Relaxed surfaces of MgNiPd2 (P4/mmm)

Miller indices refer to the conventional cell with roughly a = 4.3 Å, c = 3.0 Å. A slab's termination, or an adsorbate's site, needn't be the most stable one. Unless it was free, the lattice is the bulk crystal's, which may come from another functional.

A (111) slab (10 Mg, 10 Ni and 20 Pd atoms), relaxed in r2SCAN:
40
Lattice="6.0611 0 0 0 8.6041 0 0 0 22.9239" pbc="T T F"
Mg 0 2.266 6.917
Mg 3.031 6.568 6.917
Pd 1.485 0.106 7.238
Pd 4.576 0.106 7.238
Pd 1.545 4.408 7.238
Pd 4.516 4.408 7.238
Ni 3.031 2.286 7.293
Ni 0 6.588 7.293
Mg 3.031 0.046 9.307
Pd 1.444 2.159 9.3
Pd 4.617 2.159 9.3
Mg 0 4.348 9.307
Ni 3.031 4.271 9.303
Pd 1.586 6.462 9.3
Pd 4.475 6.462 9.3
Ni 0 8.573 9.303
Pd 1.515 0.049 11.462
Pd 4.546 0.049 11.462
Ni 0 2.2 11.462
Mg 3.031 2.2 11.462
Pd 1.515 4.351 11.462
Pd 4.546 4.351 11.462
Mg 0 6.502 11.462
Ni 3.031 6.502 11.462
Mg 0 0.051 13.617
Ni 3.031 0.128 13.621
Pd 1.444 2.24 13.624
Pd 4.617 2.24 13.624
Ni 0 4.43 13.621
Mg 3.031 4.353 13.617
Pd 1.586 6.542 13.624
Pd 4.475 6.542 13.624
Ni 3.031 2.113 15.63
Ni 0 6.415 15.63
Pd 1.485 4.293 15.686
Pd 4.576 4.293 15.686
Pd 1.545 8.595 15.686
Pd 4.516 8.595 15.686
Mg 0 2.134 16.007
Mg 3.031 6.436 16.007

A (100) slab (6 Mg, 6 Ni and 12 Pd atoms), relaxed in r2SCAN with the first 8 atoms held:
24
Lattice="3.0534 0 0 0 8.5717 0 0 0 25.0346" pbc="T T F"
Pd 1.527 0 11.446
Ni 0 2.143 11.446
Pd 1.527 4.286 11.446
Ni 0 6.429 11.446
Mg 0 0 13.589
Pd 1.527 2.143 13.589
Mg 0 4.286 13.589
Pd 1.527 6.429 13.589
Pd 1.527 0 7.157
Ni 0 2.143 7.242
Pd 1.527 4.286 7.157
Ni 0 6.429 7.242
Mg 0 0 9.272
Pd 1.527 2.143 9.324
Mg 0 4.286 9.272
Pd 1.527 6.429 9.324
Ni 0 2.143 15.683
Ni 0 6.429 15.683
Pd 1.527 0 15.789
Pd 1.527 4.286 15.789
Pd 1.527 2.143 17.706
Pd 1.527 6.429 17.706
Mg 0 0 18.12
Mg 0 4.286 18.12

A (101) slab (10 Mg, 10 Ni and 20 Pd atoms), relaxed in r2SCAN with the first 16 atoms held:
40
Lattice="6.7868 0 0 1.3738 6.6463 0 0 0 25.5108" pbc="T T F"
Ni 5.413 1.645 10.89
Pd 7.453 3.306 10.89
Ni 2.707 4.968 10.89
Pd 4.747 6.63 10.89
Mg 1.333 1.085 12.134
Pd 3.373 2.747 12.134
Mg 5.413 4.409 12.134
Pd 7.453 6.07 12.134
Ni 4.039 0.526 13.377
Pd 6.079 2.188 13.377
Ni 1.333 3.849 13.377
Pd 3.373 5.511 13.377
Pd 1.999 1.628 14.621
Mg 4.039 3.29 14.621
Pd 6.079 4.951 14.621
Mg 8.12 6.613 14.621
Mg 0.102 0.083 7.049
Mg 4.183 3.407 7.049
Pd 2.117 1.724 7.335
Pd 6.197 5.047 7.335
Pd 4.773 1.124 8.359
Ni 6.771 2.751 8.385
Pd 2.067 4.447 8.359
Ni 4.065 6.074 8.385
Pd 0.678 0.553 9.626
Pd 4.759 3.876 9.626
Mg 2.749 2.239 9.677
Mg 6.829 5.562 9.677
Pd 4.635 1.011 15.791
Pd 1.929 4.335 15.791
Ni 6.705 2.697 15.851
Ni 3.998 6.02 15.851
Pd 0.727 0.592 17.091
Pd 4.807 3.915 17.091
Mg 2.79 2.272 17.31
Mg 6.87 5.595 17.31
Ni 5.422 1.652 18.063
Ni 2.716 4.975 18.063
Pd 7.396 3.26 18.186
Pd 4.689 6.583 18.186

A (112) slab (16 Mg, 16 Ni and 32 Pd atoms, net moment 0.3 μB), relaxed in r2SCAN:
64
Lattice="6.0611 0 0 0 13.5736 0 0 0 25.2278" pbc="T T F"
Mg 0 13.407 7.178
Ni 3.031 0.142 7.573
Pd 1.436 2.057 7.851
Pd 4.625 2.057 7.851
Pd 1.556 8.746 8.047
Pd 4.506 8.746 8.047
Mg 3.031 4.131 8.225
Mg 3.031 10.896 8.285
Ni 0 4.134 8.622
Ni 0 10.725 8.598
Pd 1.525 6.128 9.089
Pd 4.536 6.128 9.089
Pd 1.431 12.775 9.277
Pd 4.631 12.775 9.277
Ni 3.031 1.307 9.713
Mg 0 1.363 9.863
Mg 0 8.08 9.979
Ni 3.031 8.148 10.032
Pd 1.597 3.398 10.484
Pd 4.465 3.398 10.484
Pd 1.518 10.187 10.601
Pd 4.543 10.187 10.601
Ni 0 5.441 11.068
Mg 3.031 5.526 11.121
Mg 3.031 12.2 11.268
Ni 0 12.241 11.41
Pd 1.571 0.742 11.861
Pd 4.49 0.742 11.861
Pd 1.485 7.461 12.06
Pd 4.576 7.461 12.06
Mg 0 2.752 12.539
Ni 3.031 2.805 12.605
Ni 3.031 9.476 12.623
Mg 0 9.53 12.688
Pd 1.485 4.821 13.168
Pd 4.576 4.821 13.168
Pd 1.571 11.54 13.367
Pd 4.49 11.54 13.367
Ni 0 0.041 13.818
Mg 3.031 0.082 13.96
Mg 3.031 6.756 14.107
Ni 0 6.841 14.159
Pd 1.518 2.095 14.627
Pd 4.543 2.095 14.627
Pd 1.597 8.884 14.744
Pd 4.465 8.884 14.744
Ni 3.031 4.134 15.196
Mg 0 4.202 15.249
Mg 0 10.919 15.365
Ni 3.031 10.974 15.515
Pd 1.431 13.081 15.951
Pd 4.631 13.081 15.951
Pd 1.525 6.154 16.139
Pd 4.536 6.154 16.139
Ni 0 1.556 16.63
Ni 0 8.148 16.606
Mg 3.031 1.385 16.943
Mg 3.031 8.15 17.003
Pd 1.556 3.536 17.181
Pd 4.506 3.536 17.181
Pd 1.436 10.225 17.377
Pd 4.625 10.225 17.377
Ni 3.031 12.14 17.655
Mg 0 12.448 18.05
